Relaxed structures: Cmcm CaSO4(100) on Pnma Ca2GeO4(101)

2 cells of CaSO4(100) on 1 of Ca2GeO4(101), with [001] along [010]; the film is strained by +1.2% and −2.9% in the plane and +0.4% along its normal. The learned potential PET-MAD placed the film on the substrate, for up to three pairs of terminations. DFT then relaxed up to 6 Å on each side of the interface, with the rest of the substrate held and the rest of the film rigid, and the same atoms of each slab alone.

The interface (56 Ca, 16 Ge, 160 O and 24 S atoms), relaxed in r2SCAN+rVV10:
256
Lattice="6.7692 0 0 0 12.5038 0 0 0 53.76" pbc="T T F"
Ca 0.317 3.781 7.18
Ca 6.438 10.451 7.184
O 0.238 0.034 7.468
O 1.692 5.325 7.548
O 3.221 12.416 7.496
O 5.295 4.866 7.94
Ge 1.763 12.03 8.328
Ca 5.001 0.869 8.392
O 1.434 10.27 8.387
O 5.119 9.332 8.522
Ca 5.067 7.015 8.576
O 6.488 2.696 9.005
O 3.725 2.652 9.133
Ge 1.704 5.987 9.129
Ge 5.055 3.749 9.307
O 0.319 7.033 9.532
O 3.089 7.004 9.559
O 1.719 0.126 10.013
O 5.105 11.913 10.041
Ge 5.06 10.134 10.078
Ca 1.669 8.889 10.241
Ca 1.73 2.524 10.283
O 1.684 4.824 10.483
O 5.083 4.58 10.854
O 3.642 9.83 11.072
O 6.456 9.801 11.112
Ca 0.037 12.137 11.602
Ca 3.379 12.167 11.61
Ca 0.021 5.94 11.655
Ca 3.361 5.926 11.665
O 0.294 1.977 12.193
O 3.098 1.984 12.211
O 1.693 7.415 12.303
O 5.077 7.034 12.774
Ca 5.077 3.026 12.916
Ca 5.077 9.312 12.992
Ge 1.692 1.611 13.218
O 5.077 11.733 13.186
O 1.692 12.327 13.216
O 3.677 4.853 13.756
O 6.477 4.853 13.756
Ge 1.692 8.164 13.872
Ge 5.077 5.876 14.134
O 0.292 9.187 14.25
O 3.092 9.187 14.25
O 5.077 1.713 14.791
O 1.692 2.307 14.82
Ge 5.077 12.43 14.789
Ca 1.692 4.728 15.014
Ca 1.692 11.014 15.091
O 1.692 7.006 15.233
O 5.077 6.643 15.704
O 3.677 12.053 15.812
O 6.477 12.053 15.812
Ca 0 1.865 16.381
Ca 3.385 1.865 16.381
Ca 0 8.117 16.381
Ca 3.385 8.117 16.381
O 0.292 4.18 16.95
O 3.092 4.18 16.95
O 1.692 9.591 17.058
O 5.077 9.228 17.529
Ca 5.077 5.219 17.671
Ca 5.077 11.506 17.748
O 5.077 1.423 17.942
O 1.692 2.017 17.971
Ge 1.692 3.804 17.974
O 3.677 7.047 18.512
O 6.477 7.047 18.512
Ge 1.692 10.358 18.628
Ge 5.077 8.069 18.89
O 0.292 11.38 19.006
O 3.092 11.38 19.006
Ge 5.077 2.119 19.544
O 5.077 3.906 19.546
O 1.692 4.5 19.576
Ca 1.692 0.704 19.846
Ca 1.692 6.921 19.77
O 1.692 9.199 19.988
O 5.066 8.886 20.436
O 6.48 1.719 20.547
O 3.686 1.711 20.552
Ca 3.381 4.032 21.145
Ca 6.768 4.052 21.125
Ca 3.353 10.292 21.193
Ca 6.739 10.347 21.154
O 3.11 6.336 21.611
O 0.325 6.364 21.583
O 1.666 11.685 21.957
Ca 5.137 7.348 22.255
Ca 5.131 1.182 22.456
O 4.979 11.347 22.528
O 5.076 3.526 22.668
O 1.674 4.242 22.711
Ge 1.696 6.028 22.651
O 6.509 9.185 23.223
O 3.709 9.007 23.404
Ge 1.651 0.013 23.522
O 0.29 1.069 23.729
O 3.062 1.131 23.685
Ge 5.082 10.066 23.769
O 5.248 6.037 24.002
Ge 5.17 4.311 24.236
O 1.785 6.85 24.157
Ca 1.615 9.121 24.429
Ca 1.662 2.919 24.531
O 1.995 11.38 24.871
O 6.456 3.755 25.273
O 3.723 4.163 25.312
Ca 3.63 6.567 25.314
Ca 3.919 0.041 25.399
O 5.1 10.608 25.427
O 2.094 1.477 26.747
O 2.036 7.795 26.687
O 5.293 1.382 26.84
O 5.263 7.742 26.77
Ca 5.279 3.699 27.177
Ca 5.283 9.953 27.613
O 4.074 5.9 27.722
O 0.789 3.237 27.849
O 6.434 5.863 27.797
O 0.748 9.538 27.761
O 4.08 12.087 27.827
S 1.972 2.351 27.944
S 5.279 6.777 27.891
S 1.923 8.646 27.892
S 5.269 0.489 28.011
O 3.073 9.564 28.008
O 6.422 12.073 27.969
O 3.13 3.252 28.099
Ca 1.841 11.736 28.061
Ca 1.859 5.391 28.155
O 1.845 1.456 29.121
O 1.817 7.77 29.073
O 5.2 1.233 29.25
O 5.249 7.5 29.16
O 5.198 4.551 30.241
O 5.193 10.756 30.232
O 1.766 4.585 30.275
O 1.784 10.844 30.254
O 2.971 0.106 31.432
Ca 1.801 2.31 31.431
O 4.013 2.748 31.404
O 6.356 2.745 31.425
S 5.185 3.657 31.404
O 2.966 6.363 31.415
Ca 1.801 8.575 31.45
O 4.015 8.979 31.42
O 6.357 8.982 31.44
S 5.186 9.889 31.419
O 0.631 0.115 31.455
Ca 5.184 0.539 31.5
S 1.793 5.468 31.461
O 0.632 6.379 31.461
Ca 5.184 6.766 31.463
S 1.798 11.716 31.45
O 5.174 4.494 32.633
O 1.808 4.59 32.636
O 5.174 10.746 32.633
O 1.808 10.841 32.636
O 5.171 1.367 33.748
O 1.802 1.465 33.743
O 5.171 7.619 33.748
O 1.802 7.717 33.743
S 5.18 0.494 34.934
S 1.797 2.334 34.933
O 0.63 3.247 34.928
O 2.969 3.23 34.937
Ca 5.179 3.651 34.932
Ca 1.799 5.433 34.932
O 6.35 5.839 34.937
O 4.006 5.854 34.928
S 5.18 6.746 34.934
S 1.797 8.586 34.933
O 0.63 9.498 34.928
O 2.969 9.482 34.937
Ca 5.179 9.903 34.932
Ca 1.799 11.685 34.932
O 4.006 12.106 34.928
O 6.35 12.091 34.937
O 5.174 1.368 36.119
O 1.808 1.464 36.122
O 5.174 7.62 36.119
O 1.808 7.715 36.122
O 5.171 4.493 37.234
O 1.802 4.591 37.229
O 5.171 10.745 37.234
O 1.802 10.843 37.229
O 0.63 0.121 38.414
O 2.969 0.104 38.423
Ca 5.179 0.525 38.418
Ca 1.799 2.307 38.419
O 4.006 2.728 38.414
O 6.35 2.713 38.423
S 5.18 3.62 38.42
S 1.797 5.46 38.419
O 0.63 6.372 38.414
O 2.969 6.356 38.423
Ca 5.179 6.777 38.418
Ca 1.799 8.559 38.419
O 4.006 8.98 38.414
O 6.35 8.965 38.423
S 5.18 9.872 38.42
S 1.797 11.712 38.419
O 5.174 4.494 39.605
O 1.808 4.59 39.608
O 5.174 10.746 39.605
O 1.808 10.841 39.608
O 5.171 1.367 40.72
O 1.802 1.465 40.715
O 5.171 7.619 40.72
O 1.802 7.717 40.715
S 5.179 0.499 41.909
S 1.795 2.331 41.906
O 0.624 3.229 41.906
O 2.966 3.229 41.921
Ca 5.179 3.653 41.92
Ca 1.794 5.429 41.921
O 4.008 5.853 41.923
O 6.35 5.852 41.907
S 5.179 6.751 41.909
S 1.795 8.582 41.906
O 0.624 9.481 41.906
O 2.966 9.481 41.921
Ca 5.179 9.905 41.92
Ca 1.794 11.681 41.921
O 4.008 12.105 41.923
O 6.35 12.104 41.907
O 5.187 1.367 43.102
O 1.787 1.46 43.098
O 5.187 7.619 43.102
O 1.787 7.712 43.098
O 5.189 4.349 44.192
O 1.792 4.73 44.19
O 5.189 10.601 44.192
O 1.792 10.982 44.19
Ca 5.184 0.442 45.3
Ca 1.797 2.379 45.302
Ca 5.184 6.694 45.3
Ca 1.797 8.631 45.302
O 2.96 0.144 45.547
O 4.021 2.68 45.545
S 5.183 3.611 45.487
S 1.798 5.466 45.486
O 2.96 6.396 45.547
O 4.021 8.932 45.545
S 5.183 9.862 45.487
S 1.798 11.718 45.486
O 0.639 0.147 45.558
O 6.343 2.679 45.554
O 0.639 6.399 45.558
O 6.343 8.931 45.554
O 1.799 4.478 46.551
O 5.178 4.597 46.553
O 1.799 10.73 46.551
O 5.178 10.849 46.553

The strained slab of Cmcm CaSO4(100) alone (24 Ca, 96 O and 24 S atoms), relaxed in r2SCAN+rVV10:
144
Lattice="6.7692 0 0 0 12.5038 0 0 0 33.6" pbc="T T F"
O 1.8 1.35 6.926
O 5.18 1.453 6.926
O 1.8 7.602 6.926
O 5.18 7.705 6.926
O 0.637 3.264 7.929
O 2.959 3.262 7.939
O 4.021 5.793 7.939
O 6.343 5.792 7.932
O 0.637 9.516 7.93
O 2.959 9.514 7.939
O 4.021 12.045 7.939
O 6.343 12.044 7.932
S 5.182 0.471 7.997
S 1.797 2.333 7.995
S 5.183 6.723 7.997
S 1.797 8.585 7.996
Ca 5.183 3.557 8.166
Ca 1.797 5.498 8.167
Ca 5.183 9.809 8.166
Ca 1.797 11.75 8.167
O 5.186 1.214 9.291
O 1.791 1.591 9.29
O 5.186 7.466 9.291
O 1.791 7.842 9.29
O 5.185 4.474 10.372
O 1.79 4.582 10.375
O 5.185 10.726 10.372
O 1.79 10.834 10.375
O 0.624 0.096 11.574
O 2.966 0.1 11.559
Ca 5.18 0.509 11.558
Ca 1.795 2.299 11.555
O 4.009 2.708 11.56
O 6.35 2.71 11.574
S 5.179 3.608 11.57
S 1.796 5.451 11.572
O 0.624 6.348 11.574
O 2.966 6.352 11.559
Ca 5.18 6.761 11.558
Ca 1.795 8.551 11.555
O 4.009 8.96 11.56
O 6.35 8.962 11.574
S 5.179 9.86 11.57
S 1.796 11.703 11.572
O 5.171 4.483 12.756
O 1.805 4.578 12.759
O 5.171 10.735 12.756
O 1.805 10.83 12.759
O 5.168 1.356 13.871
O 1.799 1.454 13.866
O 5.168 7.608 13.871
O 1.799 7.706 13.866
S 5.177 0.483 15.057
S 1.794 2.322 15.056
O 0.627 3.235 15.052
O 2.966 3.218 15.061
Ca 5.176 3.64 15.056
Ca 1.796 5.422 15.056
O 4.004 5.843 15.051
O 6.347 5.828 15.061
S 5.177 6.735 15.057
S 1.794 8.574 15.056
O 0.627 9.487 15.052
O 2.966 9.47 15.061
Ca 5.176 9.892 15.056
Ca 1.796 11.674 15.056
O 4.004 12.094 15.051
O 6.347 12.08 15.061
O 5.171 1.357 16.242
O 1.805 1.452 16.245
O 5.171 7.609 16.242
O 1.805 7.704 16.245
O 5.168 4.482 17.358
O 1.799 4.58 17.353
O 5.168 10.734 17.358
O 1.799 10.831 17.353
O 0.627 0.109 18.538
O 2.966 0.092 18.547
Ca 5.176 0.514 18.542
Ca 1.796 2.296 18.542
O 4.004 2.717 18.538
O 6.347 2.702 18.547
S 5.177 3.609 18.544
S 1.794 5.448 18.543
O 2.966 6.344 18.547
O 0.627 6.361 18.538
Ca 5.176 6.766 18.542
Ca 1.796 8.548 18.542
O 4.004 8.968 18.538
O 6.347 8.954 18.547
S 5.177 9.861 18.544
S 1.794 11.7 18.543
O 5.171 4.483 19.729
O 1.805 4.578 19.732
O 5.171 10.735 19.729
O 1.805 10.83 19.732
O 5.168 1.356 20.844
O 1.799 1.454 20.839
O 5.168 7.608 20.844
O 1.799 7.706 20.839
S 5.177 0.487 22.032
S 1.792 2.319 22.029
O 0.621 3.218 22.03
O 2.963 3.218 22.045
Ca 5.177 3.642 22.043
Ca 1.791 5.417 22.044
O 4.005 5.841 22.046
O 6.348 5.841 22.03
S 5.177 6.739 22.032
S 1.792 8.571 22.029
O 0.621 9.469 22.03
O 2.963 9.47 22.045
Ca 5.177 9.894 22.043
Ca 1.791 11.669 22.044
O 4.005 12.093 22.046
O 6.348 12.093 22.03
O 1.784 1.448 23.222
O 5.184 1.356 23.226
O 5.184 7.608 23.226
O 1.784 7.7 23.222
O 5.186 4.338 24.315
O 1.789 4.719 24.313
O 5.186 10.59 24.315
O 1.789 10.971 24.313
Ca 5.181 0.431 25.424
Ca 1.794 2.367 25.425
Ca 5.181 6.683 25.424
Ca 1.794 8.619 25.425
S 5.18 3.599 25.61
S 1.795 5.454 25.61
S 5.18 9.851 25.61
S 1.795 11.706 25.61
O 0.636 0.135 25.681
O 2.957 0.132 25.67
O 4.019 2.669 25.669
O 6.34 2.667 25.678
O 0.636 6.387 25.681
O 2.957 6.384 25.67
O 4.019 8.921 25.669
O 6.34 8.919 25.678
O 1.796 4.466 26.674
O 5.176 4.585 26.676
O 1.796 10.718 26.674
O 5.176 10.837 26.676
